Relaxed structures from a DFT study of Cl substituting for Si at the (114)[1-10] symmetric tilt grain boundary in C11b MoSi2

They can include metastable forms and reference structures, such as a clean host or a free molecule. Learned potentials proposed many of the starting structures, and made any amorphous part.

A periodic cell (1 Cl, 48 Mo and 95 Si atoms), relaxed in r2SCAN with the first 24 atoms held:
144
Lattice="6.792 -5.9819 0 6.792 5.9819 0 0 0 24.0344" pbc="T T T"
Si 7.597 -3.349 0.242
Si 5.333 2.633 0.242
Si 9.861 2.633 0.242
Mo 2.32 -0.952 0.492
Mo 6.848 -0.952 0.492
Mo 11.376 -0.952 0.492
Si 2.655 1.518 0.981
Si 7.183 1.518 0.981
Si 11.711 1.518 0.981
Si 4.716 -1.73 1.651
Si 9.244 -1.73 1.651
Si 6.98 4.252 1.651
Si 2.054 0.121 22.04
Si 6.582 0.121 22.04
Si 11.11 0.121 22.04
Si 6.552 -2.538 22.349
Si 4.288 3.444 22.349
Si 8.816 3.444 22.349
Mo 6.556 -5.119 22.925
Mo 4.292 0.863 22.925
Mo 8.82 0.863 22.925
Si 4.53 -1.563 23.307
Si 9.058 -1.563 23.307
Si 6.794 4.419 23.307
Mo 7.048 -5.206 2.053
Mo 4.784 0.776 2.058
Mo 9.311 0.777 2.058
Si 6.972 -2.639 2.552
Si 4.708 3.342 2.552
Si 9.236 3.342 2.551
Si 2.493 -0.056 3
Si 7.019 -0.057 3.001
Si 11.547 -0.056 3
Mo 4.743 -3.484 3.505
Mo 9.273 -3.484 3.505
Mo 7.007 2.497 3.503
Si 4.753 -0.911 4.045
Si 9.278 -0.91 4.044
Si 7.015 5.065 4.029
Si 7.01 -4.342 4.473
Si 4.747 1.639 4.48
Si 9.273 1.639 4.48
Mo 2.495 -1.785 4.981
Mo 7.023 -1.783 4.982
Mo 11.547 -1.783 4.982
Si 2.494 0.774 5.492
Si 7.018 0.771 5.497
Si 11.545 0.772 5.491
Si 4.756 -2.639 5.965
Si 9.287 -2.638 5.96
Si 7.019 3.34 5.957
Mo 0.235 -0.078 6.424
Mo 4.758 -0.07 6.461
Mo 9.285 -0.07 6.464
Si 7.023 -3.479 6.979
Si 4.764 2.498 6.989
Si 9.284 2.494 6.988
Si 2.501 -0.92 7.447
Si 7.022 -0.923 7.467
Si 11.549 -0.908 7.463
Mo 11.557 1.617 7.949
Mo 2.494 1.625 7.963
Mo 7.022 1.626 7.954
Si 9.286 -1.769 8.443
Si 7.023 4.199 8.433
Si 4.77 -1.771 8.467
Si 7.027 -5.281 8.783
Si 4.777 0.766 8.903
Si 9.293 0.763 8.905
Mo 7.023 -2.673 9.362
Mo 4.76 3.345 9.385
Mo 9.27 3.332 9.392
Si 7.032 -0.163 10.011
Si 2.558 -0.147 9.981
Si 11.549 -0.127 10.073
Si 4.702 -3.484 10.328
Si 9.398 -3.392 10.344
Si 7.041 2.531 10.339
Mo 7.086 5.117 10.837
Mo 4.81 -0.899 10.896
Mo 9.312 -0.889 10.895
Cl 7.05 -4.447 11.175
Si 4.576 1.545 11.279
Si 9.026 1.555 11.287
Si 3.72 -2.626 12.273
Si 6.049 3.396 12.262
Si 8.43 -2.572 12.418
Mo 2.225 0.967 12.483
Mo 6.714 0.963 12.523
Mo 11.057 0.956 12.637
Si 6.437 -1.57 13.006
Si 1.853 -1.539 13.03
Si 10.933 -1.524 13.03
Si 6.486 -4.232 13.681
Si 4.335 1.743 13.665
Si 8.841 1.742 13.682
Mo 4.28 -0.773 14.073
Mo 8.796 -0.767 14.12
Mo 6.533 5.213 14.089
Si 8.85 -3.356 14.638
Si 4.306 -3.336 14.604
Si 6.604 2.647 14.586
Si 2.039 0.057 15.019
Si 6.562 0.059 15.036
Si 11.085 0.068 15.061
Mo 4.311 3.484 15.544
Mo 6.568 -2.491 15.56
Mo 8.825 3.496 15.558
Si 6.57 -5.056 16.072
Si 4.309 0.91 16.071
Si 8.829 0.924 16.091
Si 4.307 -1.637 16.517
Si 8.841 -1.639 16.536
Si 6.572 4.347 16.518
Mo 2.042 1.778 17.029
Mo 6.564 1.782 17.024
Mo 11.091 1.781 17.045
Si 2.042 -0.775 17.531
Si 6.57 -0.775 17.535
Si 11.101 -0.776 17.537
Si 6.569 -3.351 18.01
Si 4.309 2.631 18.005
Si 8.833 2.635 18.008
Mo 4.306 0.066 18.497
Mo 8.835 0.063 18.503
Mo 13.363 0.066 18.498
Si 4.308 -2.506 19.031
Si 8.837 -2.509 19.034
Si 6.572 3.475 19.028
Si 2.046 0.904 19.5
Si 6.573 0.907 19.496
Si 11.101 0.906 19.502
Mo 2.048 -1.636 19.99
Mo 6.578 -1.636 19.991
Mo 11.106 -1.637 19.991
Si 6.578 -4.231 20.496
Si 4.315 1.75 20.495
Si 8.842 1.751 20.496
Si 4.31 -0.78 20.933
Si 8.838 -0.78 20.936
Si 6.574 5.202 20.933
Mo 4.325 -3.347 21.437
Mo 8.854 -3.348 21.437
Mo 6.589 2.635 21.435

A periodic cell (1 Cl, 48 Mo and 95 Si atoms), relaxed in r2SCAN with the first 24 atoms held:
144
Lattice="6.792 -5.9819 0 6.792 5.9819 0 0 0 24.0344" pbc="T T T"
Si 7.597 -3.349 0.242
Si 5.333 2.633 0.242
Si 9.861 2.633 0.242
Mo 2.32 -0.952 0.492
Mo 6.848 -0.952 0.492
Mo 11.376 -0.952 0.492
Si 2.655 1.518 0.981
Si 7.183 1.518 0.981
Si 11.711 1.518 0.981
Si 4.716 -1.73 1.651
Si 9.244 -1.73 1.651
Si 6.98 4.252 1.651
Si 2.054 0.121 22.04
Si 6.582 0.121 22.04
Si 11.11 0.121 22.04
Si 6.552 -2.538 22.349
Si 4.288 3.444 22.349
Si 8.816 3.444 22.349
Mo 6.556 -5.119 22.925
Mo 4.292 0.863 22.925
Mo 8.82 0.863 22.925
Si 4.53 -1.563 23.307
Si 9.058 -1.563 23.307
Si 6.794 4.419 23.307
Mo 7.035 -5.207 2.046
Mo 4.771 0.778 2.048
Mo 9.3 0.778 2.049
Si 6.959 -2.639 2.539
Si 4.697 3.344 2.547
Si 9.224 3.343 2.545
Si 2.476 -0.055 2.997
Si 7.003 -0.053 2.994
Si 11.531 -0.057 2.996
Mo 4.724 -3.483 3.494
Mo 9.254 -3.484 3.485
Mo 6.99 2.503 3.498
Si 4.726 -0.904 4.033
Si 9.257 -0.908 4.034
Si 6.994 5.076 4.038
Si 6.988 -4.344 4.457
Si 4.722 1.646 4.471
Si 9.251 1.645 4.473
Mo 2.467 -1.78 4.968
Mo 6.992 -1.775 4.95
Mo 11.526 -1.775 4.971
Si 2.46 0.794 5.493
Si 6.986 0.787 5.484
Si 11.516 0.776 5.482
Si 4.722 -2.629 5.947
Si 9.257 -2.633 5.94
Si 6.99 3.352 5.956
Mo 0.187 -0.073 6.448
Mo 4.73 -0.063 6.437
Mo 9.249 -0.071 6.45
Si 6.986 -3.511 6.901
Si 4.71 2.511 6.982
Si 9.255 2.506 6.98
Si 2.455 -0.913 7.43
Si 6.979 -0.907 7.402
Si 11.514 -0.912 7.449
Mo 2.449 1.618 7.847
Mo 11.518 1.616 7.929
Mo 6.976 1.654 7.942
Si 4.725 -1.756 8.418
Si 9.226 -1.813 8.414
Si 6.972 4.244 8.462
Si 7.056 -5.171 8.912
Si 4.649 0.793 8.883
Si 9.275 0.76 8.881
Mo 6.902 -2.632 9.296
Mo 4.701 3.332 9.408
Mo 9.245 3.344 9.365
Si 6.99 -0.04 9.867
Si 2.452 -0.168 9.958
Si 11.574 -0.102 9.991
Si 4.695 -3.485 10.311
Si 7.046 2.561 10.339
Mo 4.791 -0.885 10.85
Mo 9.273 -0.857 10.837
Mo 7.027 5.115 10.909
Cl 9.553 -3.287 10.956
Si 6.803 -4.387 11.311
Si 4.736 1.482 11.304
Si 9.103 1.567 11.274
Si 7.151 -1.819 11.485
Si 3.84 -2.607 12.342
Si 6.038 3.345 12.323
Mo 6.823 0.894 12.521
Mo 11.303 0.956 12.505
Mo 2.203 0.918 12.601
Si 1.922 -1.514 13.004
Si 10.95 -1.512 13.078
Si 6.454 -1.573 13.461
Si 6.695 -4.26 13.664
Si 4.351 1.7 13.72
Si 8.918 1.733 13.674
Mo 8.842 -0.758 14.137
Mo 6.572 5.189 14.093
Mo 4.299 -0.79 14.156
Si 8.899 -3.307 14.512
Si 4.387 -3.372 14.615
Si 6.655 2.628 14.6
Si 2.052 0.068 15.045
Si 11.137 0.046 15.059
Si 6.598 0.107 15.119
Mo 6.604 -2.526 15.622
Mo 4.359 3.476 15.566
Mo 8.873 3.473 15.551
Si 6.607 -5.082 16.085
Si 4.321 0.907 16.105
Si 8.884 0.899 16.091
Si 8.882 -1.655 16.535
Si 6.609 4.33 16.529
Si 4.331 -1.651 16.559
Mo 2.07 1.772 17.033
Mo 6.6 1.771 17.039
Mo 11.131 1.77 17.038
Si 2.068 -0.784 17.542
Si 11.128 -0.788 17.542
Si 6.603 -0.792 17.569
Si 4.333 2.625 18.015
Si 8.864 2.623 18.01
Si 6.601 -3.38 18.053
Mo 4.329 0.056 18.515
Mo 8.861 0.059 18.513
Mo 13.387 0.054 18.505
Si 4.327 -2.515 19.044
Si 8.859 -2.512 19.037
Si 6.593 3.467 19.039
Si 2.064 0.903 19.5
Si 6.593 0.901 19.508
Si 11.12 0.897 19.507
Mo 2.064 -1.642 19.994
Mo 6.593 -1.643 20.003
Mo 11.122 -1.643 19.995
Si 6.591 -4.24 20.508
Si 4.327 1.747 20.502
Si 8.855 1.747 20.501
Si 4.318 -0.783 20.941
Si 8.85 -0.783 20.939
Si 6.585 5.197 20.938
Mo 4.334 -3.351 21.44
Mo 8.862 -3.351 21.437
Mo 6.598 2.632 21.438

A slab (1 Cl, 48 Mo and 95 Si atoms, net moment 0.8 μB), relaxed in r2SCAN with the first 24 atoms held:
144
Lattice="6.792 -5.9819 0 6.792 5.9819 0 0 0 35.92" pbc="T T F"
Si 2.052 0.13 16.226
Si 6.58 0.13 16.226
Si 11.108 0.13 16.226
Si 6.548 -2.53 16.537
Si 4.284 3.452 16.537
Si 8.812 3.452 16.537
Mo 6.553 -5.111 17.121
Mo 4.289 0.871 17.121
Mo 8.817 0.871 17.121
Si 4.532 -1.551 17.494
Si 9.06 -1.551 17.494
Si 6.796 4.431 17.494
Si 7.612 -3.339 18.455
Si 5.348 2.643 18.455
Si 9.876 2.643 18.455
Mo 2.321 -0.945 18.718
Mo 6.849 -0.945 18.718
Mo 11.377 -0.945 18.718
Si 2.659 1.523 19.21
Si 7.187 1.523 19.21
Si 11.715 1.523 19.21
Si 4.719 -1.729 19.872
Si 9.247 -1.729 19.872
Si 6.983 4.253 19.872
Si 4.021 -2.664 6.495
Si 8.548 -2.663 6.495
Si 6.285 3.318 6.494
Mo 2.046 0.942 6.883
Mo 6.574 0.941 6.883
Mo 11.102 0.941 6.883
Si 1.989 -1.564 7.261
Si 6.516 -1.564 7.262
Si 11.045 -1.564 7.261
Si 6.567 -4.231 7.659
Si 4.303 1.752 7.66
Si 8.831 1.751 7.659
Mo 4.311 -0.801 8.266
Mo 8.839 -0.801 8.266
Mo 6.575 5.181 8.266
Si 4.335 -3.384 8.798
Si 8.863 -3.384 8.798
Si 6.599 2.598 8.798
Si 2.05 0.057 9.235
Si 6.579 0.057 9.235
Si 11.106 0.057 9.235
Mo 6.578 -2.504 9.714
Mo 4.315 3.478 9.714
Mo 8.843 3.478 9.714
Si 6.58 -5.054 10.209
Si 4.316 0.927 10.209
Si 8.844 0.928 10.209
Si 4.318 -1.641 10.687
Si 8.846 -1.641 10.687
Si 6.582 4.341 10.687
Mo 2.05 1.774 11.224
Mo 6.579 1.774 11.224
Mo 11.106 1.774 11.224
Si 2.053 -0.785 11.706
Si 6.581 -0.785 11.706
Si 11.108 -0.785 11.706
Si 6.58 -3.359 12.181
Si 4.316 2.623 12.182
Si 8.844 2.623 12.181
Mo 4.315 0.063 12.678
Mo 8.843 0.063 12.678
Mo 13.371 0.063 12.678
Si 4.314 -2.508 13.21
Si 8.842 -2.508 13.21
Si 6.578 3.474 13.21
Si 2.051 0.905 13.679
Si 6.579 0.905 13.679
Si 11.107 0.905 13.679
Mo 2.054 -1.634 14.178
Mo 6.582 -1.634 14.178
Mo 11.11 -1.634 14.178
Si 6.581 -4.227 14.678
Si 4.317 1.755 14.678
Si 8.845 1.755 14.678
Si 4.311 -0.773 15.113
Si 8.839 -0.773 15.113
Si 6.575 5.209 15.113
Mo 4.327 -3.341 15.625
Mo 8.855 -3.341 15.625
Mo 6.591 2.641 15.626
Mo 7.047 -5.199 20.28
Mo 4.783 0.784 20.281
Mo 9.31 0.783 20.279
Si 6.972 -2.634 20.781
Si 4.709 3.349 20.784
Si 9.234 3.35 20.782
Si 2.488 -0.048 21.237
Si 7.016 -0.045 21.239
Si 11.545 -0.048 21.236
Mo 4.738 -3.476 21.727
Mo 9.267 -3.475 21.729
Mo 7.002 2.509 21.733
Si 4.746 -0.905 22.272
Si 9.273 -0.905 22.271
Si 7.01 5.084 22.283
Si 7.004 -4.333 22.717
Si 4.739 1.649 22.715
Si 9.267 1.648 22.711
Mo 2.488 -1.771 23.21
Mo 7.014 -1.771 23.206
Mo 11.54 -1.772 23.212
Si 2.48 0.785 23.738
Si 7.008 0.792 23.744
Si 11.536 0.783 23.733
Si 4.753 -2.635 24.195
Si 9.272 -2.63 24.201
Si 7.009 3.358 24.209
Mo 0.217 -0.057 24.693
Mo 4.751 -0.063 24.686
Mo 9.268 -0.061 24.683
Si 7.013 -3.489 25.238
Si 4.744 2.51 25.232
Si 9.277 2.511 25.223
Si 2.472 -0.897 25.711
Si 7.013 -0.917 25.707
Si 11.547 -0.899 25.717
Mo 2.486 1.638 26.182
Mo 11.534 1.634 26.17
Mo 7.009 1.652 26.206
Si 4.738 -1.797 26.656
Si 9.272 -1.787 26.666
Si 7.015 4.234 26.69
Si 4.771 0.755 27.12
Si 9.314 0.751 27.105
Si 6.996 -5.149 27.279
Mo 7.005 -2.598 27.615
Mo 4.723 3.344 27.642
Mo 9.29 3.347 27.623
Si 2.464 -0.097 28.218
Si 6.992 -0.093 28.255
Si 11.538 -0.063 28.263
Si 4.757 -3.466 28.62
Si 9.197 -3.417 28.639
Si 6.944 2.673 28.683
Mo 4.756 -0.941 28.999
Mo 9.249 -0.907 29.009
Mo 7.002 5.094 29.113
Si 4.408 1.433 29.418
Si 8.949 1.483 29.379
Cl 0.507 -0.412 31.33

A slab (1 Cl, 48 Mo and 95 Si atoms, net moment 1.5 μB), relaxed in r2SCAN with the first 24 atoms held:
144
Lattice="6.792 -5.9819 0 6.792 5.9819 0 0 0 35.92" pbc="T T F"
Si 2.052 0.13 16.226
Si 6.58 0.13 16.226
Si 11.108 0.13 16.226
Si 6.548 -2.53 16.537
Si 4.284 3.452 16.537
Si 8.812 3.452 16.537
Mo 6.553 -5.111 17.121
Mo 4.289 0.871 17.121
Mo 8.817 0.871 17.121
Si 4.532 -1.551 17.494
Si 9.06 -1.551 17.494
Si 6.796 4.431 17.494
Si 7.612 -3.339 18.455
Si 5.348 2.643 18.455
Si 9.876 2.643 18.455
Mo 2.321 -0.945 18.718
Mo 6.849 -0.945 18.718
Mo 11.377 -0.945 18.718
Si 2.659 1.523 19.21
Si 7.187 1.523 19.21
Si 11.715 1.523 19.21
Si 4.719 -1.729 19.872
Si 9.247 -1.729 19.872
Si 6.983 4.253 19.872
Cl 5.315 -0.913 5.746
Si 3.587 -2.881 6.442
Si 6.423 3.206 6.463
Mo 6.541 0.853 6.935
Mo 11.026 0.857 6.909
Mo 1.934 1.037 6.905
Si 7.848 -2.528 6.963
Si 1.946 -1.444 7.206
Si 11.073 -1.645 7.29
Si 4.247 1.834 7.616
Si 6.449 -4.325 7.747
Si 8.747 1.706 7.724
Mo 4.284 -0.778 8.213
Mo 8.865 -0.754 8.307
Mo 6.55 5.152 8.268
Si 4.371 -3.328 8.725
Si 8.935 -3.391 8.847
Si 6.555 2.57 8.807
Si 6.563 -0.008 9.231
Si 2.075 0.067 9.21
Si 11.104 0.063 9.264
Mo 6.578 -2.525 9.708
Mo 4.319 3.478 9.746
Mo 8.839 3.493 9.694
Si 6.583 -5.066 10.226
Si 4.314 0.915 10.2
Si 8.837 0.937 10.23
Si 4.332 -1.639 10.658
Si 8.833 -1.632 10.704
Si 6.592 4.337 10.693
Mo 2.051 1.772 11.229
Mo 6.575 1.76 11.226
Mo 11.103 1.779 11.214
Si 2.056 -0.787 11.698
Si 6.576 -0.791 11.702
Si 11.108 -0.785 11.721
Si 6.583 -3.352 12.161
Si 4.316 2.615 12.195
Si 8.842 2.626 12.175
Mo 4.315 0.059 12.675
Mo 8.842 0.065 12.689
Mo 13.373 0.062 12.682
Si 4.315 -2.507 13.203
Si 8.841 -2.509 13.214
Si 6.578 3.473 13.211
Si 2.053 0.902 13.682
Si 6.577 0.902 13.681
Si 11.106 0.911 13.674
Mo 2.054 -1.634 14.176
Mo 6.58 -1.636 14.177
Mo 11.11 -1.634 14.183
Si 6.58 -4.225 14.675
Si 4.317 1.753 14.68
Si 8.845 1.756 14.678
Si 4.312 -0.775 15.112
Si 8.839 -0.773 15.116
Si 6.577 5.209 15.115
Mo 4.327 -3.34 15.624
Mo 8.854 -3.342 15.628
Mo 6.59 2.64 15.627
Mo 7.045 -5.198 20.284
Mo 4.781 0.784 20.284
Mo 9.309 0.784 20.284
Si 6.971 -2.632 20.782
Si 4.707 3.35 20.782
Si 9.235 3.35 20.782
Si 2.488 -0.047 21.236
Si 7.016 -0.047 21.236
Si 11.544 -0.047 21.236
Mo 4.738 -3.473 21.734
Mo 9.266 -3.473 21.735
Mo 7.002 2.509 21.735
Si 4.745 -0.902 22.273
Si 9.273 -0.902 22.273
Si 7.009 5.08 22.273
Si 7.003 -4.332 22.713
Si 4.739 1.65 22.713
Si 9.267 1.65 22.713
Mo 2.485 -1.769 23.214
Mo 7.013 -1.769 23.214
Mo 11.541 -1.769 23.214
Si 2.48 0.79 23.738
Si 7.007 0.79 23.738
Si 11.536 0.79 23.738
Si 4.748 -2.625 24.2
Si 9.275 -2.625 24.2
Si 7.012 3.357 24.2
Mo 0.217 -0.057 24.69
Mo 4.745 -0.057 24.69
Mo 9.273 -0.057 24.69
Si 7.013 -3.47 25.229
Si 4.749 2.512 25.229
Si 9.277 2.512 25.229
Si 2.482 -0.901 25.708
Si 7.01 -0.901 25.708
Si 11.538 -0.901 25.708
Mo 2.482 1.649 26.193
Mo 7.01 1.649 26.193
Mo 11.538 1.649 26.193
Si 4.745 -1.771 26.679
Si 9.273 -1.771 26.679
Si 7.009 4.21 26.679
Si 7.031 -5.211 27.121
Si 4.767 0.771 27.121
Si 9.295 0.771 27.121
Mo 7.006 -2.631 27.639
Mo 4.742 3.351 27.639
Mo 9.27 3.351 27.639
Si 2.47 -0.079 28.255
Si 6.998 -0.079 28.255
Si 11.526 -0.079 28.255
Si 4.682 -3.392 28.65
Si 9.21 -3.392 28.651
Si 6.946 2.59 28.651
Mo 4.742 -0.885 29.031
Mo 9.27 -0.885 29.031
Mo 7.006 5.097 29.031
Si 6.706 -4.49 29.422
Si 4.443 1.492 29.423
Si 8.973 1.492 29.423

A slab (48 Mo and 96 Si atoms, net moment 0.8 μB), relaxed in r2SCAN with the first 24 atoms held:
144
Lattice="6.792 -5.9819 0 6.792 5.9819 0 0 0 35.92" pbc="T T F"
Si 2.052 0.13 16.226
Si 6.58 0.13 16.226
Si 11.108 0.13 16.226
Si 6.548 -2.53 16.537
Si 4.284 3.452 16.537
Si 8.812 3.452 16.537
Mo 6.553 -5.111 17.121
Mo 4.289 0.871 17.121
Mo 8.817 0.871 17.121
Si 4.532 -1.551 17.494
Si 9.06 -1.551 17.494
Si 6.796 4.431 17.494
Si 7.612 -3.339 18.455
Si 5.348 2.643 18.455
Si 9.876 2.643 18.455
Mo 2.321 -0.945 18.718
Mo 6.849 -0.945 18.718
Mo 11.377 -0.945 18.718
Si 2.659 1.523 19.21
Si 7.187 1.523 19.21
Si 11.715 1.523 19.21
Si 4.719 -1.729 19.872
Si 9.247 -1.729 19.872
Si 6.983 4.253 19.872
Si 5.157 -0.811 5.734
Si 3.924 -2.667 6.335
Si 6.317 3.251 6.487
Mo 2.052 0.921 6.881
Mo 6.594 0.873 6.879
Mo 11.051 0.905 6.918
Si 6.75 -1.708 7.294
Si 11.05 -1.619 7.257
Si 2.013 -1.519 7.257
Si 6.568 -4.235 7.633
Si 8.843 1.723 7.71
Si 4.3 1.766 7.683
Mo 6.559 5.15 8.247
Mo 4.346 -0.813 8.283
Mo 8.859 -0.766 8.297
Si 4.332 -3.364 8.738
Si 8.839 -3.313 8.656
Si 6.584 2.584 8.807
Si 6.58 0.039 9.238
Si 2.081 0.074 9.211
Si 11.136 0.055 9.25
Mo 6.574 -2.518 9.729
Mo 4.326 3.475 9.732
Mo 8.84 3.475 9.712
Si 6.592 -5.05 10.194
Si 4.315 0.926 10.205
Si 8.847 0.913 10.223
Si 4.319 -1.663 10.701
Si 8.847 -1.655 10.682
Si 6.581 4.34 10.684
Mo 2.049 1.773 11.21
Mo 6.585 1.768 11.233
Mo 11.106 1.77 11.225
Si 2.053 -0.785 11.698
Si 6.588 -0.79 11.706
Si 11.106 -0.79 11.709
Si 6.582 -3.367 12.183
Si 4.315 2.617 12.181
Si 8.845 2.623 12.181
Mo 4.316 0.061 12.678
Mo 8.846 0.06 12.688
Mo 13.372 0.061 12.677
Si 4.317 -2.51 13.209
Si 8.844 -2.508 13.204
Si 6.579 3.473 13.209
Si 2.053 0.909 13.666
Si 6.58 0.903 13.68
Si 11.108 0.906 13.676
Mo 2.055 -1.633 14.179
Mo 6.582 -1.637 14.183
Mo 11.112 -1.635 14.183
Si 6.583 -4.228 14.677
Si 4.317 1.754 14.677
Si 8.845 1.756 14.678
Si 4.312 -0.774 15.113
Si 8.84 -0.775 15.115
Si 6.577 5.209 15.112
Mo 4.327 -3.342 15.63
Mo 8.855 -3.342 15.627
Mo 6.591 2.64 15.63
Mo 7.045 -5.198 20.284
Mo 4.781 0.784 20.284
Mo 9.309 0.784 20.284
Si 6.971 -2.632 20.782
Si 4.707 3.35 20.782
Si 9.235 3.35 20.782
Si 2.488 -0.047 21.236
Si 7.016 -0.047 21.236
Si 11.544 -0.047 21.236
Mo 4.738 -3.473 21.735
Mo 9.266 -3.473 21.735
Mo 7.002 2.509 21.735
Si 4.745 -0.902 22.273
Si 9.273 -0.902 22.273
Si 7.009 5.08 22.273
Si 7.003 -4.332 22.713
Si 4.739 1.65 22.713
Si 9.267 1.65 22.713
Mo 2.485 -1.769 23.215
Mo 7.013 -1.769 23.215
Mo 11.541 -1.769 23.215
Si 2.479 0.79 23.738
Si 7.007 0.79 23.738
Si 11.535 0.79 23.738
Si 4.747 -2.625 24.2
Si 9.275 -2.625 24.2
Si 7.011 3.357 24.2
Mo 0.217 -0.057 24.69
Mo 4.745 -0.057 24.69
Mo 9.273 -0.057 24.69
Si 7.012 -3.47 25.229
Si 4.748 2.512 25.229
Si 9.276 2.512 25.229
Si 2.482 -0.901 25.708
Si 7.01 -0.901 25.708
Si 11.538 -0.901 25.708
Mo 2.482 1.649 26.193
Mo 7.01 1.649 26.193
Mo 11.538 1.649 26.193
Si 4.745 -1.771 26.679
Si 9.273 -1.771 26.679
Si 7.009 4.21 26.679
Si 7.031 -5.211 27.121
Si 4.767 0.771 27.121
Si 9.295 0.771 27.121
Mo 7.006 -2.631 27.64
Mo 4.742 3.351 27.64
Mo 9.27 3.351 27.64
Si 2.47 -0.079 28.255
Si 6.998 -0.079 28.256
Si 11.526 -0.079 28.255
Si 4.682 -3.392 28.651
Si 9.21 -3.392 28.651
Si 6.946 2.59 28.651
Mo 4.742 -0.885 29.031
Mo 9.27 -0.885 29.031
Mo 7.006 5.097 29.031
Si 6.708 -4.49 29.423
Si 4.444 1.492 29.423
Si 8.971 1.492 29.423

A slab (48 Mo and 96 Si atoms, net moment 0.8 μB), relaxed in r2SCAN with the first 24 atoms held:
144
Lattice="6.792 -5.9819 0 6.792 5.9819 0 0 0 35.92" pbc="T T F"
Si 2.052 0.13 16.226
Si 6.58 0.13 16.226
Si 11.108 0.13 16.226
Si 6.548 -2.53 16.537
Si 4.284 3.452 16.537
Si 8.812 3.452 16.537
Mo 6.553 -5.111 17.121
Mo 4.289 0.871 17.121
Mo 8.817 0.871 17.121
Si 4.532 -1.551 17.494
Si 9.06 -1.551 17.494
Si 6.796 4.431 17.494
Si 7.612 -3.339 18.455
Si 5.348 2.643 18.455
Si 9.876 2.643 18.455
Mo 2.321 -0.945 18.718
Mo 6.849 -0.945 18.718
Mo 11.377 -0.945 18.718
Si 2.659 1.523 19.21
Si 7.187 1.523 19.21
Si 11.715 1.523 19.21
Si 4.719 -1.729 19.872
Si 9.247 -1.729 19.872
Si 6.983 4.253 19.872
Si 4.021 -2.664 6.495
Si 8.549 -2.664 6.495
Si 6.285 3.318 6.495
Mo 2.046 0.941 6.883
Mo 6.574 0.941 6.883
Mo 11.102 0.941 6.883
Si 1.989 -1.564 7.261
Si 6.517 -1.564 7.262
Si 11.045 -1.564 7.262
Si 6.567 -4.231 7.659
Si 4.303 1.751 7.659
Si 8.831 1.751 7.659
Mo 4.311 -0.801 8.266
Mo 8.839 -0.801 8.266
Mo 6.575 5.181 8.266
Si 4.335 -3.384 8.798
Si 8.863 -3.384 8.798
Si 6.599 2.598 8.798
Si 2.05 0.057 9.235
Si 6.578 0.057 9.235
Si 11.106 0.057 9.235
Mo 6.578 -2.504 9.714
Mo 4.315 3.478 9.714
Mo 8.842 3.478 9.714
Si 6.58 -5.055 10.209
Si 4.316 0.927 10.209
Si 8.844 0.927 10.209
Si 4.318 -1.641 10.687
Si 8.846 -1.641 10.687
Si 6.582 4.341 10.687
Mo 2.051 1.774 11.224
Mo 6.579 1.774 11.224
Mo 11.106 1.774 11.224
Si 2.053 -0.785 11.706
Si 6.581 -0.785 11.706
Si 11.108 -0.785 11.706
Si 6.58 -3.359 12.182
Si 4.316 2.623 12.182
Si 8.844 2.623 12.182
Mo 4.315 0.063 12.678
Mo 8.843 0.063 12.678
Mo 13.371 0.063 12.678
Si 4.314 -2.508 13.21
Si 8.842 -2.508 13.21
Si 6.578 3.474 13.21
Si 2.051 0.905 13.679
Si 6.579 0.905 13.679
Si 11.107 0.905 13.679
Mo 2.054 -1.634 14.178
Mo 6.582 -1.634 14.178
Mo 11.11 -1.634 14.178
Si 6.581 -4.227 14.678
Si 4.317 1.755 14.678
Si 8.845 1.755 14.678
Si 4.311 -0.773 15.113
Si 8.839 -0.773 15.113
Si 6.575 5.209 15.113
Mo 4.327 -3.341 15.625
Mo 8.855 -3.341 15.626
Mo 6.591 2.641 15.626
Mo 7.044 -5.2 20.282
Mo 4.782 0.784 20.282
Mo 9.309 0.782 20.281
Si 6.971 -2.633 20.782
Si 4.709 3.349 20.786
Si 9.232 3.345 20.775
Si 2.487 -0.049 21.232
Si 7.014 -0.045 21.241
Si 11.543 -0.048 21.237
Mo 4.735 -3.476 21.729
Mo 9.267 -3.475 21.727
Mo 7.002 2.51 21.738
Si 4.745 -0.903 22.274
Si 9.272 -0.907 22.273
Si 7.006 5.082 22.282
Si 7.001 -4.332 22.716
Si 4.74 1.649 22.718
Si 9.264 1.645 22.71
Mo 2.483 -1.777 23.202
Mo 7.013 -1.769 23.207
Mo 11.541 -1.771 23.22
Si 2.478 0.79 23.724
Si 11.537 0.782 23.736
Si 7.006 0.79 23.754
Si 4.753 -2.632 24.195
Si 9.273 -2.628 24.194
Si 7.001 3.353 24.213
Mo 0.211 -0.057 24.695
Mo 4.752 -0.061 24.687
Mo 9.269 -0.062 24.691
Si 7.013 -3.475 25.232
Si 4.748 2.51 25.248
Si 9.268 2.493 25.216
Si 2.471 -0.941 25.629
Si 7.003 -0.907 25.729
Si 11.545 -0.898 25.738
Mo 2.489 1.642 26.146
Mo 11.539 1.643 26.177
Mo 6.994 1.655 26.233
Si 4.741 -1.783 26.681
Si 9.265 -1.797 26.666
Si 7.003 4.246 26.709
Si 9.346 0.72 27.105
Si 6.991 -5.124 27.241
Si 4.736 0.775 27.152
Mo 7.015 -2.599 27.617
Mo 9.274 3.311 27.591
Mo 4.696 3.328 27.696
Si 2.477 -0.172 27.964
Si 6.943 -0.12 28.292
Si 11.569 -0.052 28.338
Si 4.753 -3.456 28.613
Si 9.197 -3.501 28.68
Si 6.963 2.739 28.711
Mo 4.646 -0.873 29.049
Mo 9.254 -0.938 29.009
Mo 7.144 5.176 29.055
Si 8.844 1.428 29.333
Si 4.644 1.505 29.503
Si 2.463 0.451 30.208
